Relaxed point defects in BaSr3Ti4O12 (I4mm)

Each is one defect in a periodic cell, named by the atoms that it adds and removes. Nearby atoms may have rearranged, and its site needn't be the most stable one. Unless it was free, the lattice is the bulk crystal's, which may come from another functional.

One interstitial Fe atom (Ba4FeO48Sr12Ti16, charge +1, atomic moments summing to 1 μB), loosely relaxed in r2SCAN:
81
Lattice="-7.8444 7.8444 0 7.8444 7.8444 0 0 7.8444 -7.9273" pbc="T T T"
O -1.951 9.887 -7.886
Sr -3.902 11.787 -7.924
O 1.922 13.674 -7.888
Ba -7.81 15.689 -7.91
Ba -0.012 15.689 -7.915
O 1.92 17.704 -7.888
Sr -3.902 19.593 -7.924
O -1.953 21.491 -7.886
O 1.988 9.816 -7.84
O -5.856 13.719 -7.841
O -1.992 13.69 -7.815
O -1.992 17.688 -7.815
Sr -3.862 15.691 -7.352
Ti -1.903 9.833 -6.001
Ti 1.974 13.705 -6.001
O 3.908 13.71 -5.992
Ti 5.941 13.704 -6.001
O 5.87 15.688 -6.001
Ti 1.975 17.675 -6.001
O 3.908 17.667 -5.995
O -0.008 5.881 -5.872
O -0.008 9.807 -5.869
Ti 1.981 9.831 -5.944
O -1.92 11.756 -5.856
O 1.907 11.766 -5.896
O 5.925 11.777 -5.856
Ti -5.864 13.706 -5.944
Ti -1.901 13.695 -5.931
O -0.001 13.711 -5.859
O 1.956 15.689 -5.948
Ti -1.901 17.685 -5.931
O -0.002 17.665 -5.857
O 1.908 19.612 -5.897
O 1.964 7.844 -5.811
O 3.914 9.815 -5.831
O -3.93 13.719 -5.834
O -1.948 15.689 -5.797
Sr 3.968 15.691 -4.483
Sr 0.041 7.846 -3.988
Ba -3.911 11.747 -3.952
Sr -7.811 11.772 -3.962
Sr 0.034 11.767 -3.962
Ba 3.933 11.785 -3.954
Sr 0.037 15.69 -3.992
O 1.91 5.88 -3.887
O -1.982 5.978 -3.918
Sr 3.954 7.847 -3.888
O -1.982 9.711 -3.918
O -5.896 9.78 -3.921
O 1.909 9.809 -3.886
O 5.913 9.802 -3.876
O -1.932 13.731 -3.876
O 1.948 13.754 -3.921
Ti -1.92 5.861 -2.023
O -0.042 5.915 -1.96
Ti 1.996 5.888 -1.998
Ti -5.879 9.829 -2.016
Ti -1.92 9.831 -2.023
O -0.043 9.773 -1.96
Ti 1.996 9.807 -1.998
Ti 5.927 9.808 -1.998
Ti -1.917 13.73 -1.998
Ti 1.966 13.709 -2.016
O 1.902 15.69 -1.965
O -0.012 2.012 -1.938
O 1.919 3.928 -1.918
O -1.971 3.954 -1.925
O -3.942 5.892 -1.894
O 3.911 5.896 -1.906
Fe -4.057 7.839 -1.946
O 1.988 7.844 -1.934
O 5.857 7.844 -1.914
O -3.944 9.789 -1.894
O 3.911 9.794 -1.905
O -1.974 11.734 -1.924
O 1.918 11.759 -1.919
O -0.013 13.674 -1.936
O -2.153 7.844 -1.831
Sr 3.944 7.847 -0.068
Sr 0.024 3.929 -0.024
Sr 0.024 11.765 -0.024

One interstitial Fe atom (Ba4FeO48Sr12Ti16, charge +3, atomic moments summing to 2.9 μB), relaxed in r2SCAN:
81
Lattice="-7.8444 7.8444 0 7.8444 7.8444 0 0 7.8444 -7.9273" pbc="T T T"
O -1.954 9.872 -7.891
Sr -3.905 11.785 -7.901
Sr 0.014 11.772 -7.909
O 1.932 13.672 -7.892
Ba -7.803 15.688 -7.9
Ba -0.019 15.688 -7.9
O 1.93 17.706 -7.892
Sr -3.905 19.596 -7.902
Sr 0.014 19.609 -7.909
O -1.956 21.507 -7.891
O 1.99 9.826 -7.835
O -5.854 13.708 -7.835
O -2.007 13.704 -7.832
O -2.007 17.674 -7.831
Sr -3.902 15.689 -7.292
Ti -1.908 9.831 -6.013
Ti -5.875 13.698 -5.95
Ti 1.966 13.705 -6.019
O 3.903 13.718 -5.986
Ti 5.937 13.705 -6.014
O 5.872 15.688 -5.98
Ti 1.966 17.675 -6.019
O 3.904 17.66 -5.989
O -0.013 5.87 -5.875
O -0.013 9.817 -5.872
Ti 1.97 9.839 -5.95
O -1.931 11.759 -5.877
O 1.903 11.772 -5.884
O 5.914 11.774 -5.877
Ti -1.91 13.696 -5.945
O -0.01 13.709 -5.877
O 1.943 15.688 -5.944
Ti -1.91 17.685 -5.945
O -0.01 17.667 -5.874
O 1.903 19.606 -5.884
O 1.953 7.844 -5.794
O 3.907 9.815 -5.819
O -3.937 13.719 -5.82
O -1.964 15.689 -5.79
Sr 3.943 15.69 -4.52
Sr 0.021 7.846 -4.021
Ba -3.913 11.743 -3.964
Sr 0.012 11.763 -4.018
Ba 3.931 11.792 -3.965
Sr 0.016 15.691 -4.026
Sr 0.012 19.62 -4.018
O -1.956 5.948 -3.901
O 1.899 5.871 -3.87
Sr 3.941 7.847 -3.906
O -1.957 9.741 -3.901
O -5.915 9.773 -3.898
O 1.9 9.818 -3.87
O 5.924 9.812 -3.869
O -1.919 13.722 -3.869
O 1.928 13.761 -3.898
Ti -1.86 5.8 -2.023
Ti 1.998 5.913 -2.008
Ti 1.998 9.779 -2.008
Ti 5.877 9.785 -2.007
Ti -5.974 9.902 -2.029
Ti -1.86 9.891 -2.023
Ti 1.87 13.633 -2.029
Ti -1.968 13.752 -2.007
O 0.005 1.973 -1.932
O -1.991 3.943 -1.912
O 1.98 3.907 -1.903
O -0.018 5.877 -1.936
O 3.917 5.909 -1.916
O -3.933 6.031 -1.915
O -5.748 7.844 -1.91
Fe -3.935 7.845 -1.929
O -2.122 7.844 -1.873
O 1.983 7.845 -1.932
O 5.856 7.845 -1.923
O -3.933 9.659 -1.913
O -0.018 9.81 -1.937
O 3.917 9.781 -1.914
O -1.99 11.746 -1.912
O 1.981 11.782 -1.903
O 0.005 13.713 -1.931
Sr 3.944 7.846 -0.055
